Relaxed surfaces of InBrF2 (Cc)

Miller indices refer to the conventional cell with roughly a = 9.7 Å, b = 5.8 Å, c = 6.2 Å, beta = 124.7°. A slab's termination, or an adsorbate's site, needn't be the most stable one. Unless it was free, the lattice is the bulk crystal's, which may come from another functional.

A (010) slab (8 Br, 16 F and 8 In atoms), relaxed in r2SCAN+rVV10:
32
Lattice="6.2131 0 0 -0.9339 7.8839 0 0 0 25.7471" pbc="T T F"
Br 3.675 5.154 6.602
F 0.958 7.223 7.213
F 2.823 2.047 7.986
In 2.22 7.86 8.526
In 2.709 4.049 8.565
Br 5.62 0.463 8.937
F 0.825 3.607 9.361
F 2.326 5.938 9.457
F 4.205 3.6 9.975
Br 2.382 0.996 10.844
F -0.647 5.928 10.773
In -0.311 3.886 11.118
In -0.849 7.817 11.58
F 5.702 1.926 11.837
Br 2.016 4.514 12.129
F 3.563 7.331 12.516
F 0.456 7.331 13.232
Br 5.123 4.514 13.618
F 2.595 1.926 13.91
In 2.258 7.817 14.167
In 2.796 3.886 14.629
Br 5.488 0.996 14.903
F 2.46 5.928 14.974
F 1.098 3.6 15.772
F 5.432 5.938 16.29
F 3.932 3.607 16.386
Br 2.513 0.463 16.81
In -0.397 4.049 17.182
In -0.887 7.86 17.221
F 5.929 2.047 17.761
F 4.065 7.223 18.534
Br 0.569 5.154 19.145

A (11-1) slab (6 Br, 12 F and 6 In atoms), relaxed in r2SCAN+rVV10 with the first 10 atoms held:
24
Lattice="5.623 0 0 -0.5346 6.0939 0 0 0 27.3042" pbc="T T F"
Br 2.129 2.767 11.504
F 0.933 5.626 11.485
F 4.486 4.438 13.034
F 5.274 1.525 13.166
In 0.341 5.885 13.468
In 3.627 2.666 13.743
F 2.637 0.811 13.96
Br 1.474 3.79 14.731
Br 5.371 0.061 15.819
F 4.174 2.919 15.8
F 3.826 2.429 7.273
F 1.593 0.979 8.747
F 1.82 4.164 8.69
In 3.124 2.486 9.069
In 0.351 5.308 9.512
F 4.905 3.55 9.679
Br 4.283 0.278 10.197
F 2.623 1.25 17.263
F 2.658 4.667 17.491
In 0.905 5.674 17.766
In 3.79 2.883 17.884
F 0.072 3.74 17.909
Br 5.557 0.703 19.408
Br 2.993 3.083 20.219

A (110) slab (12 Br, 24 F and 12 In atoms), relaxed in r2SCAN+rVV10 with the first 20 atoms held:
48
Lattice="6.1173 0 0 1.1416 10.0855 0 0 0 28.72" pbc="T T F"
F 5.371 3.918 11.594
F 2.883 8.961 11.594
Br 4.812 -0.001 11.963
Br 2.324 5.042 11.963
Br 1.247 1.989 13.151
Br 4.877 7.032 13.151
In 4.51 4.451 13.426
In 2.022 9.494 13.426
F 4.199 2.461 13.967
F 1.711 7.503 13.967
F 6.343 4.745 14.497
F 3.856 9.788 14.497
F 3.197 4.907 15.019
F 6.827 9.95 15.019
In 3.994 0.994 15.517
In 1.506 6.037 15.517
F 2.233 1.774 16.387
F 5.863 6.817 16.387
Br 5.303 2.898 16.757
Br 2.815 7.941 16.757
Br 1.857 6.023 6.257
Br 3.627 2.199 6.707
Br 1.207 9.333 8.186
In 1.473 6.636 8.581
In 4.222 1.073 8.781
F 1.133 4.612 9.206
F 4.327 9.427 9.246
F 5.85 2.062 9.63
F 3.254 6.907 9.638
F 2.764 2.052 10.036
F 6.132 6.927 10.034
In 1.087 3.151 10.714
In 4.572 8.068 10.783
Br 1.773 4.9 17.837
Br 5.658 9.583 18.004
In 4.878 7.047 18.267
In 1.469 2.373 18.415
F 1.444 0.299 18.644
F 3.482 2.032 18.875
F 4.657 5.113 18.887
F 6.582 7.108 19.477
In 1.709 8.771 19.572
F 5.951 2.344 19.7
F 3.468 7.668 19.723
In 4.227 3.454 20.218
F 2.147 3.489 20.255
F 1.246 9.518 21.285
Br 4.917 4.355 22.357

A (10-1) slab (8 Br, 16 F and 8 In atoms), relaxed in r2SCAN+rVV10 with the first 16 atoms held:
32
Lattice="6.0373 0 0 0 7.939 0 0 0 27.8121" pbc="T T F"
Br 3.767 3.854 11.387
Br 5.289 7.824 11.387
F 0.862 2.678 11.93
F 2.157 6.647 11.93
In 1.702 0.766 12.086
In 1.317 4.736 12.086
F 3.352 1.312 13.34
F 5.704 5.282 13.34
Br 0.748 0.25 14.472
Br 2.271 4.22 14.472
F 5.176 3.043 15.015
F 3.88 7.013 15.015
In 4.335 1.132 15.171
In 4.721 5.101 15.171
F 2.685 1.678 16.425
F 0.334 5.647 16.425
F 3.506 0.628 7.32
F 5.551 4.598 7.32
In 4.178 0.368 9.095
F 5.136 2.245 9.107
In 4.878 4.338 9.095
F 3.92 6.214 9.107
F 2.469 0.948 10.203
F 0.549 4.918 10.203
Br 5.154 0.586 17.704
F 0.896 3.331 17.707
Br 3.902 4.556 17.704
F 2.123 7.301 17.707
In 1.553 1.356 18.134
In 1.465 5.326 18.134
Br 2.464 1.8 20.353
Br 0.555 5.769 20.353

A (010) slab (12 Br, 24 F and 12 In atoms), relaxed in r2SCAN+rVV10 with the first 16 atoms held:
48
Lattice="6.2131 0 0 -0.9339 7.8839 0 0 0 31.7845" pbc="T T F"
F 0.41 7.458 13.207
Br 4.983 4.703 13.622
F 2.744 1.994 13.735
In 2.207 7.852 14.19
In 2.674 3.91 14.576
F 2.277 5.936 15.03
Br 5.45 0.761 15.144
F 0.877 3.516 15.558
F 3.983 3.516 16.226
Br 2.343 0.761 16.64
F 5.384 5.936 16.754
In -0.433 3.91 17.209
In -0.9 7.852 17.594
F 5.851 1.994 18.049
Br 1.876 4.703 18.163
F 3.516 7.458 18.577
Br 3.567 5.311 6.637
F 0.849 7.359 7.178
F 2.736 2.17 7.959
In 3.068 0.08 8.483
In 2.6 4.155 8.579
Br 5.523 0.608 8.935
F 0.716 3.717 9.379
F 2.207 6.054 9.449
F 4.096 3.706 9.993
Br 2.306 1.1 10.796
F 5.459 6.048 10.759
In -0.427 4.009 11.139
In 0.023 0.063 11.56
F 5.665 2.055 11.9
Br 1.905 4.646 12.12
F 3.511 7.479 12.524
F 0.404 7.479 19.26
Br 5.011 4.646 19.664
F 2.558 2.055 19.885
In 3.13 0.063 20.224
In 2.68 4.009 20.646
Br 5.413 1.1 20.988
F 2.353 6.048 21.026
F 0.989 3.706 21.792
F 5.314 6.054 22.335
F 3.823 3.717 22.406
Br 2.416 0.608 22.849
In 5.707 4.155 23.206
In 6.175 0.08 23.302
F 5.842 2.17 23.825
F 3.956 7.359 24.607
Br 0.461 5.311 25.147
